Relaxed structures: amorphous As30Ge24Te46

A learned potential made each cell by melting and quenching, and DFT then relaxed it at 0 K.

A cell of the glass, with its volume free (As30Ge24Te46), relaxed in r2SCAN+rVV10:
100
Lattice="14.6277 0 0 0 14.6277 0 0 0 14.6277" pbc="T T T"
Te 2.667 4.444 0.073
Ge 5.173 10.707 0.143
Ge 4.84 6.813 0.181
Ge 1.985 1.925 0.259
Ge 7.26 3.437 0.631
Te 6.81 8.741 0.561
As 13.236 2.047 1.02
Te 13.216 4.644 1.231
Te 0.666 7.714 1.174
As 9.496 3.79 1.603
As 11.807 12.678 1.685
Ge 1.096 5.109 2.192
As 2.422 9.526 2.186
As 9.337 12.57 2.236
As 3.236 13.523 2.169
As 12.08 10.243 2.282
Te 5.325 3.069 2.366
Te 5.404 12.049 2.376
Te 0.744 1.488 2.538
As 9.593 10.105 2.655
Te 5 7.413 2.768
Te 0.786 11.575 2.754
Te 9.281 1.518 2.908
Te 8.633 5.697 3.19
Te 11.045 6.973 3.477
Ge 6.966 1.975 4.044
Te 12.337 13.622 4.085
Te 3.288 5.932 4.504
Ge 3.734 14.536 4.512
As 9.776 13.15 4.671
Te 3.266 2.466 4.89
As 12.21 3.068 5.108
Te 9.555 10.585 5.252
Ge 1.424 11.364 5.291
Te 6.319 14.373 5.313
Ge 11.888 5.528 5.517
Te 3.727 10.114 5.551
Te 6.894 8.145 5.851
As 14.087 6.568 5.991
As 0.714 4.416 6.134
Ge 5.364 5.838 6.067
Te 7.073 3.681 6.163
Te 13.603 10.8 6.177
Te 1.874 13.744 6.221
Te 10.198 2.089 6.438
As 13.834 2.601 6.887
Ge 4.883 2.233 7.15
Te 10.078 6.124 7.279
Te 7.616 12.251 7.786
Te 11.423 13.656 7.865
As 3.077 10.416 8.094
Ge 13.377 9.376 8.33
Ge 10.32 3.782 8.445
Ge 1.75 4.779 8.354
Te 4.386 4.786 8.361
As 13.455 6.87 8.351
Ge 6.648 8.471 8.414
As 4.187 8.316 8.798
As 9.07 14.271 8.795
As 11.017 9.903 8.922
As 2.188 0.965 9.197
Te 12.805 3.45 9.177
As 4.274 12.353 9.186
As 1.039 6.872 9.428
As 7.878 10.313 9.571
Te 7.535 6.369 9.677
Te 14.496 14.428 9.672
As 11.704 12.038 9.992
Te 5.822 0.575 10.109
Te 0.663 10.053 10.174
Ge 9.584 2.366 10.408
Te 1.659 3.211 10.438
Ge 5.821 11.083 10.656
Te 11.163 8.175 10.908
As 9.556 12.978 10.927
Ge 0.732 12.536 11.236
As 3.44 0.461 11.313
Ge 7.135 2.504 11.341
Te 4.434 8.906 11.325
As 3.178 12.629 11.447
Te 14.46 6.126 11.657
Ge 6.894 7.384 12.075
Te 5.155 4.026 12.207
Te 11.313 14.529 12.177
Te 10.5 3.965 12.325
Ge 0.2 8.67 12.494
Ge 9.096 8.709 12.486
As 12.846 10.17 12.582
Te 6.307 12.255 12.95
Te 14.512 1.601 13.335
Ge 2.403 7.979 13.627
Te 14.354 12.179 13.618
Te 7.737 1.27 13.717
As 10.403 1.809 13.785
As 6.75 5.357 13.764
Te 9.481 11.02 13.767
Te 10.463 7.237 14.293
As 2.783 10.354 14.503
Te 3.961 0.265 14.588
Ge 11.56 9.604 14.603

A cell of the glass, with its volume free (As30Ge24Te46), relaxed in r2SCAN+rVV10:
100
Lattice="14.6839 0 0 0 14.6839 0 0 0 14.6839" pbc="T T T"
Te 10.841 0.481 0.005
Ge 7.277 5.268 0.161
Te 12.729 8.766 0.34
Ge 3.441 9.649 0.457
Te 11.877 4.519 0.633
As 7.075 14.367 0.726
Te 3.244 0.698 1.024
Te 6.004 10.182 0.989
Ge 11.048 6.915 1.177
Ge 4.923 13.194 1.316
Te 5.147 6.265 1.366
As 6.165 1.838 1.537
Te 1.298 6.07 1.542
Te 8.369 3.525 1.713
Te 12.375 12.45 2.431
Te 8.816 10.859 2.475
Ge 7.961 8.186 2.627
As 0.026 11.087 2.59
Te 2.701 9.096 2.924
As 14.542 0.013 3.148
Ge 13.815 3.444 3.203
Ge 4.975 10.385 3.441
As 1.585 12.912 3.386
Ge 11.346 9.875 3.552
Te 10.415 7.143 3.664
Te 5.161 12.925 3.987
Te 11.339 3.041 4.34
Te 7.87 0.984 4.359
Te 4.543 3.338 4.448
As 12.651 13.96 4.599
Te 0.916 1.872 4.787
Te 14.367 5.635 4.759
Te 4.362 6.036 4.75
Te 14.002 9.917 4.85
As 8.114 11.265 5.012
Te 6.41 9.202 5.296
Ge 6.878 3.065 5.622
Te 8.244 5.24 5.82
As 1.59 13.215 5.835
Ge 14 12.328 5.89
Te 10.43 10.448 6.001
Ge 12.361 4.644 6.056
Ge 14.051 0.936 6.803
Ge 7.849 0.267 6.872
Te 2.657 11.066 6.945
As 4.506 0.928 7.162
As 1.823 4.243 7.245
Ge 3.789 5.796 7.25
As 6.667 12.829 7.316
Te 10.406 14.586 7.392
As 13.028 3.028 7.784
As 6.547 2.141 7.892
Te 11.699 6.49 7.859
As 3.314 8.108 7.949
As 0.893 7.647 8.117
Ge 8.163 5.869 8.415
Te 13.361 12.142 8.391
As 8.57 11.981 8.541
As 1.033 0.369 8.567
Ge 10.981 2.029 8.814
Te 2.904 2.285 8.812
Te 6.897 9.685 8.825
Ge 1.022 11.134 9.004
Te 5.524 5.027 9.133
Te 5.012 13.896 9.13
Ge 13.357 4.973 9.258
As 1.1 5.492 9.296
Te 9.163 3.646 9.727
Ge 5.095 7.731 9.699
As 0.816 8.96 10.223
As 8.61 13.48 10.549
Te 12.923 9.36 10.612
As 11.071 13.406 10.719
Ge 14.504 0.084 10.837
As 11.771 1.076 11.006
Te 8.553 9.202 10.956
Te 1.947 12.58 11.02
As 12.68 4.432 11.557
Te 0.905 2.392 11.694
Te 10.67 6.156 11.773
Ge 8.156 11.545 12.012
As 14.472 5.991 12.324
Te 5.043 8.331 12.285
Te 9.83 2 12.609
Te 6.7 4.08 12.632
Ge 12.674 7.656 12.608
Te 5.656 12.056 12.557
As 0.586 11.208 12.83
Ge 11.315 13.119 13.137
As 6.378 14.572 13.072
As 4.114 0.875 13.211
As 2.681 8.077 13.383
Te 9.998 10.958 13.794
Te 13.83 13.199 13.788
As 4.899 2.916 14.308
Te 0.165 2.421 14.392
As 3.172 5.859 14.358
Ge 14.312 4.958 14.54
Te 8.743 7.509 14.618
Te 2.417 12.022 14.647

A cell of the glass, with its volume free (As30Ge24Te46), relaxed in r2SCAN+rVV10:
100
Lattice="14.6331 0 0 0 14.6331 0 0 0 14.6331" pbc="T T T"
Te 8.552 6.853 0.147
Te 14.583 2.876 0.223
As 2.638 7.404 0.309
Te 7.24 1.754 0.723
Te 3.133 9.928 0.807
As 10.411 12.851 0.923
Ge 4.886 0.579 1.017
Te 11.462 8.889 1.043
Te 1.261 13.178 1.043
As 0.28 7.528 1.158
Ge 0.463 10.553 1.405
Te 3.239 4.011 1.531
Ge 7.632 8.939 1.616
Ge 11.255 0.407 1.749
Ge 5.566 5.205 1.714
Te 11.136 4.915 1.83
Ge 12.333 11.458 1.866
Te 5.325 12.865 2.146
Ge 13.553 4.055 2.345
Ge 13.774 0.564 2.417
As 7.29 3.644 2.586
As 3.658 1.767 2.786
Te 5.61 7.538 2.903
As 0.502 5.852 2.996
Ge 2.838 12.739 3.038
As 7.263 0.009 3.651
As 9.547 8.178 3.84
Ge 5.876 2.14 3.909
Te 9.822 1.304 3.991
As 9.244 11.866 3.964
Ge 11.09 6.207 4.103
Te 2.321 10.402 4.149
Te 13.175 13.252 4.331
Te 13.527 2.48 4.373
Te 11.185 10.156 4.495
Te 13.533 6.991 4.721
Ge 10.69 13.667 4.924
As 7.646 5.849 4.956
Te 2.307 14.305 5.074
Te 6.459 9.661 5.497
Te 3.917 6.821 5.69
Te 9.881 4.62 5.891
As 8.408 7.933 6.039
Te 6.558 13.653 6.027
As 8.172 11.575 6.169
Ge 1.84 11.977 6.223
Te 5.428 2.707 6.442
Ge 5.84 5.299 6.578
Te 0.993 4.12 6.976
Te 10.524 13.55 7.544
Ge 2.273 6.291 7.626
Te 0.682 8.342 7.581
Te 14.117 12.041 7.563
As 1.211 0.569 7.851
Te 8.727 0.992 7.888
As 3.551 11.613 7.952
Te 12.575 2.337 8.133
Te 11.924 6.582 8.158
As 2.427 2.603 8.678
As 6.163 6.071 8.931
As 10.726 10.321 8.868
As 9.53 6.012 9.055
As 8.331 9.702 9.135
Ge 2.056 10.003 9.08
Ge 2.751 13.669 9.127
Te 4.842 0.556 9.492
As 7.559 12.008 9.528
As 14.104 0.626 9.637
Ge 13.682 4.489 9.574
Ge 3.782 6.253 9.625
As 10.537 1.641 9.678
As 0.093 11.158 10.002
As 6.049 3.821 10.071
As 11.893 8.486 10.061
Ge 9.931 3.9 10.273
Te 0.927 2.454 10.888
Te 3.576 8.661 10.877
Te 11.316 11.903 10.944
Te 5.447 11.597 11.065
As 10.09 7.211 11.211
As 8.074 8.593 11.325
Te 1.424 13.03 11.294
Te 3.881 4.483 11.539
Ge 8.796 12.13 11.654
Te 12.011 4.286 11.815
Ge 5.678 14.126 11.761
Te 7.913 3.997 11.926
Te 0.453 6.2 11.903
Te 8.16 14.553 12.526
Ge 1.7 8.249 12.821
Ge 12.81 1.764 13.087
As 8.735 10.158 13.131
Te 3.821 0.567 13.278
As 12.393 8.554 13.309
Te 14.52 10.236 13.283
Te 6.078 5.899 13.922
As 13.512 6.418 14.015
Te 12.522 13.145 14.016
Te 6.338 10.191 14.176
Te 10.516 1.991 14.392

A cell of the glass, with its volume free (As30Ge24Te46), relaxed in r2SCAN+rVV10:
100
Lattice="14.6681 0 0 0 14.6681 0 0 0 14.6681" pbc="T T T"
Te 2.93 11.86 0.11
Ge 2.907 6.268 0.252
Te 5.516 7.14 0.723
Te 11.908 12.627 0.655
Te 0.515 2.781 1.01
As 8.376 4.249 1.007
As 13.294 7.716 1.028
Ge 9.947 2.321 1.384
As 6.343 11.408 1.425
As 8.379 0.379 1.513
Ge 1.796 0.58 1.563
As 4.169 1.322 1.645
As 9.753 6.176 1.618
As 8.745 10.838 1.661
Te 1.688 8.349 2.01
Ge 9.779 13.089 2.025
Ge 5.603 9.219 2.36
As 12.173 9.205 2.77
Te 13.71 5.817 2.858
Ge 13.155 13.291 2.938
Te 14.201 10.847 3.227
Ge 11.139 5.229 3.462
Te 3.365 9.939 3.533
Ge 4.184 14.32 3.492
Te 7.738 4.139 3.564
Te 3.171 4.745 3.591
Te 11.225 2.615 3.655
Te 6.095 12.509 3.813
Te 1.519 13.962 3.809
Ge 5.746 5.893 3.866
As 7.106 8.253 4.143
Te 8.905 10.245 4.209
Te 10.858 13.189 4.384
As 13.117 7.801 4.671
Te 5.293 1.652 4.928
As 2.261 6.868 4.969
Te 0.401 3.119 5.103
As 10.957 6.774 5.431
Ge 3.433 3.424 6.004
Te 12.828 0.507 6.248
Te 8.626 0.693 6.341
Te 5.841 9.159 6.285
Ge 0.773 11.082 6.274
Te 0.481 5.578 6.501
Te 5.689 5.111 6.568
Te 12.783 10.624 6.564
Ge 4.127 7.2 6.679
As 11.723 5.051 7.07
As 2.044 0.483 7.184
Ge 6.176 0.599 7.179
Te 5.091 12.922 7.338
As 0.023 1.932 7.413
Te 9.253 11.362 7.455
Te 9.202 4.526 7.68
Te 0.849 8.592 7.684
Ge 9.636 13.933 8.253
Te 0.967 13.044 8.363
As 12.066 14.365 8.684
As 3.095 7.646 8.907
Ge 6.951 11.912 8.913
Te 3.697 10.179 9.075
Te 5.58 2.035 9.245
As 12.617 11 9.179
Ge 3.052 1.354 9.296
Te 12.104 6.434 9.301
As 10.297 10.161 9.588
Te 11.853 2.172 9.685
Te 2.223 3.771 9.863
Ge 9.496 5.995 9.857
Ge 7.817 7.987 10.006
As 8.059 13.759 10.152
As 13.876 9.116 10.261
Ge 5.992 10.053 10.354
As 9.424 2.034 10.697
Te 5.768 6.338 10.735
As 2.35 14.22 10.868
Te 14.631 0.713 11.053
Ge 9.535 12.029 11.095
Te 0.928 10.969 11.229
As 0.461 3.208 11.686
Te 11.642 13.389 11.742
Te 9.261 4.306 11.957
Te 5.863 11.981 12.221
Ge 5.462 8.343 12.495
Te 12.345 9.387 12.573
Ge 10.215 0.734 12.683
Te 8.341 8.588 12.656
Te 2.28 7.887 12.767
As 2.913 0.502 13.124
As 8.24 11.225 13.058
Te 6.551 1.768 13.312
Te 4.209 4.199 13.408
As 14.116 11.095 13.397
Ge 2.071 2.814 13.531
As 8.237 14.441 13.832
Te 11.792 2.029 14.24
As 1.24 13.8 14.299
Te 11.534 6.253 14.388
Ge 1.339 9.739 14.406
As 4.977 14.658 14.424

A cell of the glass, with its volume free (As30Ge24Te46), relaxed in r2SCAN+rVV10:
100
Lattice="14.6436 0 0 0 14.6436 0 0 0 14.6436" pbc="T T T"
As 11.313 10.929 0.014
Te 10.117 13.348 0.035
Te 5.348 9.697 0.196
Te 8.048 1.746 0.609
As 4.738 1.916 0.623
Te 8.905 7.014 0.807
As 13.467 11.503 1.137
Te 2.268 2.805 1.176
As 5.085 5.79 1.328
Te 2.629 12.925 1.253
As 13.806 0.53 1.566
Te 11.878 2.37 1.865
Ge 4.352 0.037 2.194
As 13.301 4.809 2.179
Ge 5.503 3.534 2.331
Ge 8.895 14.437 2.272
Te 2.21 8.152 2.443
Te 6.509 13.07 2.402
As 12.454 13.332 2.439
Ge 6.506 9.234 2.6
As 7.949 3.414 2.686
Te 13.007 9.571 2.864
Te 8.942 10.093 3.13
As 6.174 6.867 3.277
Te 11.383 5.813 3.658
As 0.024 0.889 3.991
Te 0.388 4.459 4.011
Ge 0.727 9.723 3.951
Ge 4.113 7.92 4.209
Te 1.541 12.252 4.238
Ge 12.443 1.935 4.43
As 4.075 3.307 4.398
Te 5.029 10.366 4.435
Te 3.824 0.695 4.64
As 13.692 13.287 4.625
Te 7.833 1.755 4.71
Te 11.057 0.09 5.607
Ge 11.961 4.13 5.566
Ge 8.801 10.157 5.771
Te 6.177 3.653 5.918
Te 14.487 8.413 6.032
Te 11.382 10.228 6.256
Te 3.707 6.589 6.416
Te 7.921 7.783 6.563
Ge 10.603 7.034 6.739
Te 0.313 1.439 6.941
Te 9.791 4.381 6.978
Te 13.913 4.98 7.085
Te 7.383 11.869 7.143
Ge 1.933 8.132 7.576
As 14.285 12.334 7.556
As 1.553 13.94 7.733
Ge 12.362 1.082 7.806
Te 8.382 0.97 8.37
Te 2.754 10.456 8.391
Te 4.39 1.826 8.484
As 11.243 9.976 8.911
Te 2.447 4.593 8.966
Te 12.393 13.402 9.069
Ge 10.786 2.772 9.167
As 10.509 7.64 9.232
As 8.126 8.345 9.211
As 0.883 6.855 9.42
As 13.611 9.163 9.446
As 8.308 10.893 9.399
As 0.485 11.187 9.563
Te 12.648 4.861 9.681
As 14.439 1.532 10.004
Ge 6.592 1.983 10.027
Te 6.993 4.762 10.116
As 1.368 14.291 10.208
Ge 9.206 13.988 10.39
Ge 4.468 5.207 10.634
Te 4.626 7.803 10.637
As 3.599 0.596 10.697
Ge 0.409 3.828 10.957
Te 6.141 11.049 11.059
Ge 2.134 7.597 11.451
As 2.533 2.535 11.842
Ge 13.139 0.791 11.933
Te 10.605 1.201 11.86
Ge 13.426 9.495 11.941
Te 9.544 9.342 12.022
Te 7.177 0.013 12.133
Te 10.078 4.724 12.336
As 12.103 11.583 12.376
Ge 6.77 8.711 12.517
Te 1.319 9.775 12.649
Ge 7.511 4.075 12.863
As 4.056 4.212 12.868
As 8.067 12.293 13.01
Ge 10.294 7.149 13.214
Te 14.02 13.243 13.159
Te 13.773 2.902 13.452
Te 2.114 5.883 13.453
Te 4.047 13.321 13.46
Te 12.857 7.529 13.587
As 1.363 1.471 13.762
As 6.768 6.253 14.135
Ge 6.141 12.183 14.544

A cell of the glass, with its volume free (As30Ge24Te46), relaxed in r2SCAN+rVV10:
100
Lattice="14.7267 0 0 0 14.7267 0 0 0 14.7267" pbc="T T T"
Ge 11.895 3.239 0.001
As 4.462 8.997 0.012
Te 1.967 7.527 0.148
As 2.862 10.944 0.145
Te 7.058 10.43 0.222
Ge 0.391 1.477 0.281
As 8.486 8.267 0.409
Ge 8.283 4.363 0.767
Ge 4.351 12.752 0.975
Te 5.883 3.048 1.1
As 0.413 13.965 1.296
Ge 2.804 14.598 1.517
Te 7.037 0.533 1.692
As 14.289 9.556 1.668
As 0.331 3.304 1.893
Ge 13.513 7.199 1.898
As 3.294 6.287 2.098
Te 7.072 6.736 2.136
Te 10.298 9.315 2.098
As 12.637 3.3 2.368
As 4.843 8.232 2.38
Te 11.025 6.711 2.544
As 1.68 9.672 2.902
Ge 7.282 10.445 2.977
Te 12.102 0.799 3.084
Te 8.791 12.731 3.143
Te 4.982 11.954 3.384
As 3.142 1.39 3.474
As 14.486 14.589 3.569
Te 5.559 4.357 3.781
Ge 1.915 7.387 3.804
Te 13.058 10.578 3.8
As 0.83 2.067 3.947
Ge 6.649 14.112 4.095
Te 14.381 6.215 4.16
Te 9.654 3.423 4.381
As 0.731 10.846 4.899
Te 3.031 14.341 5.402
Ge 7.271 3.284 5.688
Ge 9.836 11.956 5.682
As 2.952 7.924 5.983
Te 10.584 6.89 6.146
Te 6.318 5.925 6.281
Te 7.917 10.133 6.507
Ge 10.783 2.569 6.577
As 0.807 9.043 6.627
Te 5.224 0.605 6.755
As 11.354 0.166 6.928
Te 2.02 5.658 6.978
Te 12.969 3.911 7.222
Te 4.255 10.751 7.197
Te 8.92 14.03 7.174
Ge 4.514 4.319 7.431
Te 12.447 11.011 7.372
Te 0.352 0.265 7.827
Ge 11.126 8.749 7.828
As 1.948 2.352 8.001
As 1.842 10.718 8.193
Te 8.953 3.273 8.3
Ge 10.419 5.628 8.601
As 9.04 9.635 8.858
As 4.024 1.462 8.993
Ge 13.546 2.085 9.016
Ge 6.06 10.681 9.212
As 3.54 13.74 9.235
Te 8.104 7.165 9.278
Ge 11.659 0.486 9.387
Ge 2.308 6.522 9.491
Te 12.703 7.551 9.557
As 11.635 11.523 9.814
Te 4.765 5.578 9.918
Ge 2.138 9.057 10.011
Te 5.974 13.267 10.124
As 0.898 2.631 10.276
As 9.364 0.679 10.362
As 13.017 13.45 10.476
Te 0.651 5.201 10.979
Ge 12.872 9.687 11.009
As 7.615 3.913 11.284
Te 4.406 9.552 11.279
Te 1.939 13.155 11.28
Te 11.424 4.53 11.455
Ge 9.633 2.646 11.879
As 3.946 3.923 11.949
Te 0.556 9.426 12.045
Te 9.359 13.338 12.032
Te 5.898 2.157 12.09
Te 8.471 7.591 12.288
Ge 3.63 11.763 12.664
As 11.826 13.85 12.663
Te 13.619 2.209 13.042
Te 11.392 9.579 13.155
Ge 7.478 5.342 13.257
Te 5.643 13.285 13.393
Te 4.873 5.711 13.61
As 11.288 5.476 13.93
Te 2.833 1.453 14.128
Te 12.687 11.827 14.117
Te 13.884 6.101 14.259
Te 9.574 1.953 14.445
